Relaxed structures: Hg0.6875Cd0.3125Te/Hg0.3125Zn0.375Cd0.3125Te on CdTe(001)

Each layer is strained to the substrate's lattice, and an alloy is one quasirandom cell.

Bulk Hg0.3125Zn0.375Cd0.3125Te, strained in its (001) plane (5 Cd, 5 Hg, 16 Te and 6 Zn atoms), relaxed in r2SCAN+rVV10:
32
Lattice="9.232 0 0 0 9.232 0 0 0 12.2765" pbc="T T T"
Zn 0.089 0.008 0.769
Cd 4.539 0.002 0.772
Cd 0.071 4.616 0.764
Cd 4.515 4.615 0.769
Te 7.034 9.219 2.138
Te 6.919 4.621 2.265
Te 2.209 0.001 2.392
Te 2.282 4.616 2.512
Zn 2.275 2.274 3.843
Hg 6.977 2.258 3.834
Zn 2.274 6.959 3.846
Cd 6.971 6.963 3.839
Te 4.511 2.299 5.271
Te 4.51 6.934 5.268
Te 0.123 2.197 5.399
Te 0.118 7.028 5.393
Hg 4.525 0 6.912
Hg 0.073 4.614 6.901
Hg 4.507 4.617 6.907
Zn 0.085 9.223 6.907
Te 7.031 0.01 8.281
Te 6.915 4.614 8.411
Te 2.2 0 8.536
Te 2.28 4.617 8.66
Zn 2.275 2.271 9.987
Cd 6.966 2.265 9.976
Zn 2.276 6.962 9.986
Hg 6.975 6.974 9.972
Te 4.51 2.298 11.414
Te 4.508 6.935 11.418
Te 0.116 2.208 11.536
Te 0.124 7.032 11.545

A superlattice of the two layers (15 Cd, 24 Hg, 48 Te and 9 Zn atoms), relaxed in r2SCAN:
96
Lattice="9.232 0 0 0 9.232 0 0 0 38.0399" pbc="T T T"
Hg 0.017 -0.001 0.839
Cd 4.581 0 0.836
Hg 0.019 4.617 0.845
Hg 4.585 4.615 0.783
Te 6.914 0 2.43
Te 6.904 4.614 2.416
Te 2.307 -0.001 2.502
Te 2.319 4.614 2.488
Hg 2.312 2.31 4.12
Hg 6.92 2.31 4.078
Hg 2.312 6.919 4.119
Hg 6.919 6.92 4.076
Te 4.629 2.308 5.742
Te 9.22 2.309 5.73
Te 4.629 6.918 5.741
Te 9.219 6.921 5.728
Cd 4.623 4.613 7.371
Hg 9.227 4.616 7.368
Hg 4.624 9.229 7.375
Hg 9.227 9.231 7.367
Te 6.926 0 9.021
Te 2.313 4.62 8.998
Te 6.919 4.617 9.01
Te 2.309 9.226 9.006
Hg 2.315 2.31 10.641
Cd 6.922 2.314 10.638
Cd 2.314 6.917 10.644
Cd 6.921 6.918 10.642
Te 4.627 2.317 12.285
Te 9.229 2.313 12.263
Te -0.001 6.92 12.259
Te 4.62 6.917 12.28
Hg 9.227 0.001 13.894
Hg 9.23 4.617 13.906
Cd 4.625 9.231 13.899
Hg 4.628 4.617 13.95
Te 2.311 0.001 15.505
Te 6.926 0.001 15.539
Te 2.292 4.618 15.552
Te 6.951 4.619 15.585
Hg 2.286 2.292 17.16
Hg 6.963 2.292 17.204
Hg 2.284 6.943 17.162
Hg 6.966 6.944 17.207
Te 4.603 2.323 18.781
Te 4.603 6.91 18.781
Te 0.032 2.203 18.866
Te 0.032 7.045 18.871
Zn 0.067 0.015 20.375
Cd 4.564 0.002 20.373
Cd 0.052 4.622 20.357
Cd 4.549 4.616 20.425
Te 7.039 9.219 21.781
Te 6.942 4.621 21.925
Te 2.211 0.001 21.966
Te 2.272 4.615 22.102
Zn 2.275 2.272 23.441
Zn 2.274 6.959 23.442
Hg 6.991 2.254 23.468
Cd 6.981 6.966 23.478
Te 4.504 2.299 24.88
Te 4.502 6.935 24.879
Te 0.14 2.191 25.02
Te 0.135 7.029 25.013
Hg 4.512 0.001 26.524
Hg 0.076 4.611 26.518
Hg 4.495 4.615 26.52
Zn 0.089 9.219 26.527
Te 7.029 0.009 27.889
Te 6.913 4.612 28.022
Te 2.197 0 28.157
Te 2.28 4.617 28.284
Zn 2.274 2.268 29.605
Cd 6.971 2.263 29.587
Zn 2.275 6.965 29.606
Hg 6.984 6.975 29.581
Te 4.509 2.284 31.023
Te 4.509 6.946 31.026
Te 0.119 2.206 31.158
Te 0.127 7.034 31.167
Cd 4.507 4.614 32.624
Zn 0.088 0.011 32.67
Cd 4.524 0 32.677
Cd 0.078 4.616 32.663
Te 7.027 9.219 34.032
Te 6.899 4.62 34.118
Te 2.199 0.001 34.315
Te 2.305 4.616 34.399
Hg 6.937 2.272 35.7
Cd 6.932 6.947 35.706
Zn 2.284 2.286 35.754
Zn 2.282 6.946 35.757
Te 0.087 2.311 37.246
Te 4.513 2.279 37.207
Te 0.083 6.92 37.241
Te 4.515 6.955 37.204
